Relaxed surfaces of NbZr4Si4 (Pnma)

Miller indices refer to the conventional cell with roughly a = 6.8 Å, b = 13.2 Å, c = 7.0 Å. A slab's termination, or an adsorbate's site, needn't be the most stable one. Unless it was free, the lattice is the bulk crystal's, which may come from another functional.

A (010) slab (4 Nb, 16 Si and 16 Zr atoms), relaxed in r2SCAN:
36
Lattice="6.8252 0 0 0 7.0137 0 0 0 27.3754" pbc="T T F"
Si 1.117 3.518 7.588
Si 4.53 7.002 7.588
Zr 6.715 1.282 8.491
Zr 3.303 2.225 8.491
Zr 5.717 4.734 8.464
Zr 2.304 5.787 8.464
Si 3.654 4.325 10.259
Si 0.242 6.195 10.259
Nb 4.5 0.006 10.387
Si 1.95 0.905 10.357
Si 5.362 2.602 10.357
Nb 1.087 3.501 10.387
Zr 5.69 4.759 12.001
Zr 2.277 5.762 12.001
Zr 6.757 1.241 12.336
Zr 3.344 2.266 12.336
Si 1.124 3.7 13.153
Si 4.537 6.82 13.153
Si 2.288 0.193 14.222
Si 5.701 3.314 14.222
Zr 3.481 4.747 15.04
Zr 0.068 5.773 15.04
Zr 4.548 1.252 15.375
Zr 1.135 2.255 15.375
Nb 5.738 3.513 16.988
Si 1.463 4.412 17.018
Si 4.876 6.109 17.018
Nb 2.325 7.008 16.988
Si 6.584 0.819 17.117
Si 3.171 2.688 17.117
Zr 4.521 1.227 18.912
Zr 1.109 2.28 18.912
Zr 3.523 4.789 18.884
Zr 0.11 5.732 18.884
Si 2.296 0.012 19.787
Si 5.708 3.495 19.787

A (101) slab (12 Nb, 48 Si and 48 Zr atoms), relaxed in r2SCAN:
108
Lattice="9.7865 0 0 0 13.4568 0 0 0 30.4085" pbc="T T F"
Si 4.201 10.093 7.579
Si 0.231 10.093 8.474
Zr 2.323 8.498 8.617
Si 7.601 10.093 8.575
Zr 2.323 11.688 8.617
Zr 5.729 8.162 8.887
Zr 5.729 12.023 8.887
Zr 0.682 1.303 9.11
Zr 0.682 5.425 9.11
Si 7.826 0.732 9.225
Si 7.826 5.997 9.225
Si 3.345 0.597 9.371
Si 3.345 6.131 9.371
Nb 3.134 3.364 9.642
Nb 8.087 3.364 9.611
Si 4.084 10.093 9.986
Zr 8.905 8.326 10.165
Zr 8.905 11.859 10.165
Zr 5.568 1.731 10.303
Zr 5.568 4.997 10.303
Si 0.692 3.364 10.742
Si 1.44 7.325 10.954
Si 1.44 12.86 10.954
Nb 1.624 10.093 11.059
Nb 6.534 10.093 11.12
Si 6.621 7.206 11.308
Si 6.621 12.979 11.308
Zr 4.037 8.051 11.841
Zr 4.037 12.134 11.841
Zr 8.838 1.357 11.956
Zr 2.46 1.645 11.961
Si 6.956 3.364 12.02
Zr 2.46 5.083 11.961
Zr 8.838 5.372 11.956
Si 4.481 3.364 12.1
Si 9.078 10.093 12.293
Si 0.73 3.364 13.156
Si 5.27 10.093 13.427
Zr 7.331 8.408 13.512
Si 2.832 10.093 13.482
Zr 7.331 11.777 13.512
Zr 0.926 8.069 13.567
Zr 0.926 12.116 13.567
Zr 5.739 1.336 13.672
Zr 5.739 5.393 13.672
Si 3.149 0.554 14.26
Si 3.149 6.175 14.26
Si 8.349 0.537 14.548
Nb 3.268 3.364 14.451
Nb 8.161 3.364 14.452
Si 8.349 6.192 14.548
Si 9.107 10.093 14.808
Zr 0.836 1.671 15.192
Zr 0.836 5.057 15.192
Zr 4.191 8.4 15.216
Zr 4.191 11.785 15.216
Si 5.706 3.364 15.601
Si 6.464 7.265 15.861
Si 6.464 12.92 15.861
Nb 1.759 10.093 15.958
Nb 6.652 10.093 15.956
Si 1.878 7.282 16.149
Si 1.878 12.903 16.149
Zr 9.074 8.064 16.737
Zr 9.074 12.121 16.737
Zr 4.1 1.341 16.841
Zr 4.1 5.388 16.841
Zr 7.482 1.679 16.896
Si 2.195 3.364 16.927
Zr 7.482 5.049 16.896
Si 9.543 3.364 16.982
Si 4.297 10.093 17.252
Si 5.735 3.364 18.115
Si 0.546 10.093 18.309
Zr 2.567 8.374 18.448
Si 7.857 10.093 18.389
Zr 2.567 11.812 18.448
Zr 5.975 8.085 18.452
Zr 5.975 12.1 18.452
Zr 0.99 1.322 18.567
Zr 0.99 5.406 18.567
Si 8.192 0.478 19.1
Si 8.192 6.251 19.1
Nb 3.403 3.364 19.349
Nb 8.279 3.364 19.289
Si 3.587 0.596 19.455
Si 3.587 6.132 19.455
Si 4.334 10.093 19.667
Zr 9.245 8.46 20.105
Zr 9.245 11.726 20.105
Zr 5.908 1.598 20.244
Zr 5.908 5.131 20.244
Si 0.942 3.364 20.422
Nb 1.893 10.093 20.766
Nb 6.726 10.093 20.797
Si 1.681 7.325 21.038
Si 1.681 12.86 21.038
Si 6.987 7.46 21.183
Si 6.987 12.725 21.183
Zr 4.344 8.032 21.299
Zr 4.344 12.154 21.299
Zr 9.084 1.434 21.521
Zr 9.084 5.295 21.521
Zr 2.703 1.769 21.792
Si 7.212 3.364 21.833
Zr 2.703 4.959 21.792
Si 4.795 3.364 21.934
Si 0.826 3.364 22.829

A (031) slab (12 Nb, 48 Si and 48 Zr atoms), relaxed in r2SCAN:
108
Lattice="6.8252 0 0 0 24.9762 0 0 0 25.97" pbc="T T F"
Zr 5.767 0.879 7.505
Zr 4.471 13.367 7.505
Si 4.602 3.233 7.785
Si 4.735 10.515 7.825
Si 5.636 15.721 7.785
Si 5.502 23.004 7.825
Zr 2.364 1.802 8.095
Zr 1.048 14.29 8.095
Nb 2.342 11.411 8.371
Nb 1.07 23.899 8.371
Si 6.573 11.921 8.483
Si 3.664 24.409 8.483
Si 5.582 6.471 8.579
Si 4.656 18.959 8.579
Zr 3.592 8.318 8.937
Zr 6.646 20.806 8.937
Zr 6.741 3.887 9.335
Zr 3.497 16.375 9.335
Zr 6.74 9.201 9.432
Zr 3.497 21.689 9.432
Si 1.107 6.429 9.458
Si 2.306 18.917 9.458
Si 0.29 1.156 9.729
Zr 3.415 4.789 9.732
Si 3.123 13.644 9.729
Zr 6.823 17.277 9.732
Nb 4.536 1.806 10.207
Nb 5.701 14.294 10.207
Zr 4.544 11.504 10.384
Zr 5.694 23.992 10.384
Si 2.015 2.625 10.69
Si 2.251 10.002 10.68
Si 1.398 15.113 10.69
Si 1.162 22.491 10.68
Zr 1.058 12.352 10.871
Zr 2.355 24.84 10.871
Zr 5.703 6.701 11.242
Zr 4.535 19.189 11.242
Si 4.548 9.059 11.446
Si 5.69 21.547 11.446
Si 5.367 3.958 11.643
Si 4.871 16.446 11.643
Zr 2.227 7.56 11.738
Zr 1.185 20.048 11.738
Nb 1.08 4.757 12.07
Nb 2.333 17.245 12.07
Si 4.564 0.141 12.454
Zr 6.796 1.777 12.535
Si 3.638 5.423 12.475
Si 5.674 12.629 12.454
Zr 3.442 14.265 12.535
Si 6.599 17.912 12.475
Zr 6.773 9.854 12.844
Zr 3.465 22.342 12.844
Zr 3.36 2.634 13.126
Zr 0.052 15.122 13.126
Zr 3.383 10.711 13.435
Zr 0.029 23.199 13.435
Si 0.226 7.065 13.495
Si 1.151 12.347 13.516
Si 3.187 19.553 13.495
Si 2.262 24.835 13.516
Nb 4.492 7.731 13.9
Nb 5.746 20.219 13.9
Zr 5.64 4.928 14.232
Zr 4.598 17.416 14.232
Si 1.955 8.53 14.327
Si 1.458 21.018 14.327
Si 1.135 3.43 14.524
Si 2.277 15.918 14.524
Zr 2.29 5.787 14.728
Zr 1.122 18.275 14.728
Zr 4.471 0.137 15.099
Zr 5.767 12.625 15.099
Si 5.663 2.486 15.29
Si 5.427 9.863 15.28
Si 4.574 14.974 15.29
Si 4.81 22.352 15.28
Zr 1.131 0.984 15.586
Zr 2.281 13.472 15.586
Nb 1.124 10.682 15.763
Nb 2.289 23.17 15.763
Zr 0.002 7.699 16.238
Si 3.702 11.332 16.241
Zr 3.41 20.187 16.238
Si 6.536 23.82 16.241
Zr 3.328 3.287 16.538
Si 4.519 6.059 16.512
Zr 0.085 15.775 16.538
Si 5.718 18.547 16.512
Zr 3.328 8.601 16.635
Zr 0.085 21.089 16.635
Zr 0.18 4.17 17.033
Zr 3.233 16.658 17.033
Si 2.169 6.017 17.391
Si 1.243 18.505 17.391
Si 3.161 0.567 17.487
Si 0.252 13.055 17.487
Nb 5.755 1.077 17.599
Nb 4.483 13.565 17.599
Zr 5.777 10.686 17.875
Zr 4.461 23.174 17.875
Si 1.323 1.973 18.145
Si 2.09 14.461 18.145
Si 1.189 9.255 18.185
Si 2.224 21.743 18.185
Zr 2.354 11.609 18.465
Zr 1.058 24.097 18.465

A (021) slab (12 Nb, 48 Si and 48 Zr atoms), relaxed in r2SCAN:
108
Lattice="6.8252 0 0 0 19.4384 0 0 0 28.4645" pbc="T T F"
Si 5.473 18.432 7.529
Si 3.244 9.08 7.587
Si 4.662 14.325 7.554
Zr 5.709 1.816 7.76
Zr 4.443 6.762 7.786
Zr 3.528 11.796 7.859
Si 2.236 5.147 8.102
Nb 5.684 9.53 8.343
Zr 6.665 16.109 8.282
Nb 1.028 19.174 8.296
Si 3.622 0.187 8.417
Zr 1.145 7.533 8.397
Si 2.265 14.201 8.439
Zr 2.291 2.529 8.503
Si 4.487 4.128 8.472
Zr 6.805 12.542 8.498
Si 1.414 10.212 8.724
Zr 3.477 16.854 8.917
Si 0.232 1.763 10.022
Zr 6.793 4.635 9.975
Si 5.695 7.401 9.998
Si 4.853 11.305 10.068
Zr 4.518 14.093 10.226
Zr 5.669 18.95 10.246
Si 1.146 17.423 10.323
Zr 3.411 8.972 10.498
Nb 4.509 2.329 10.575
Nb 2.306 12.031 10.62
Zr 3.382 5.375 10.734
Zr 2.317 0.269 10.906
Zr 1.16 14.835 10.907
Si 5.671 16.362 10.874
Si 1.16 7.011 11.046
Si 1.991 3.008 11.232
Zr 0.058 9.721 11.19
Si 6.566 12.599 11.196
Si 5.404 4.167 12.357
Zr 3.454 16.874 12.407
Si 4.553 0.248 12.475
Si 3.178 14.042 12.514
Zr 5.709 6.909 12.626
Zr 4.526 11.769 12.734
Si 2.264 10.228 12.794
Zr 6.788 1.831 12.89
Nb 1.101 4.86 13.001
Nb 5.739 14.569 13.034
Zr 0.042 17.612 13.105
Si 4.558 9.183 13.263
Zr 2.278 7.652 13.355
Zr 1.152 12.522 13.415
Si 2.284 19.213 13.506
Zr 3.367 2.565 13.611
Si 3.658 5.403 13.553
Si 1.433 15.276 13.675
Si 4.845 16.413 14.789
Si 0.246 6.847 14.912
Zr 6.78 9.685 14.854
Si 5.697 12.476 14.958
Zr 4.565 19.166 15.049
Zr 5.69 4.598 15.109
Si 1.145 3.067 15.201
Zr 3.454 14.076 15.359
Nb 2.326 17.12 15.43
Nb 4.514 7.39 15.464
Zr 3.376 10.418 15.574
Zr 1.114 0.481 15.731
Si 5.677 2.022 15.671
Zr 2.296 5.341 15.838
Si 1.141 12.001 15.989
Si 6.591 17.647 15.95
Si 1.991 8.083 16.108
Zr 0.042 14.814 16.058
Si 5.404 9.242 17.233
Zr 3.471 2.529 17.274
Si 3.154 19.089 17.269
Si 4.573 5.238 17.419
Zr 5.73 11.981 17.558
Si 2.259 15.327 17.59
Zr 4.573 16.854 17.558
Zr 6.795 6.875 17.73
Nb 5.718 0.219 17.845
Nb 1.097 9.92 17.889
Zr 6.824 3.277 17.966
Si 4.558 14.266 18.141
Zr 2.257 12.738 18.219
Zr 1.106 17.596 18.239
Si 1.44 0.945 18.397
Si 3.645 10.487 18.443
Si 2.283 4.849 18.466
Zr 3.38 7.615 18.49
Zr 0.065 14.835 19.548
Si 4.827 2.038 19.741
Si 1.075 8.122 19.993
Zr 5.703 9.721 19.961
Si 0.209 12.063 20.048
Si 5.678 17.488 20.025
Zr 3.393 19.146 19.967
Nb 2.272 2.72 20.122
Zr 4.558 4.717 20.067
Nb 4.441 12.515 20.168
Zr 3.252 15.579 20.182
Si 5.648 7.103 20.363
Zr 0.115 0.454 20.606
Zr 1.031 5.488 20.678
Zr 2.297 10.433 20.705
Si 6.656 3.17 20.878
Si 2.06 13.256 20.936
Si 1.25 17.363 20.91
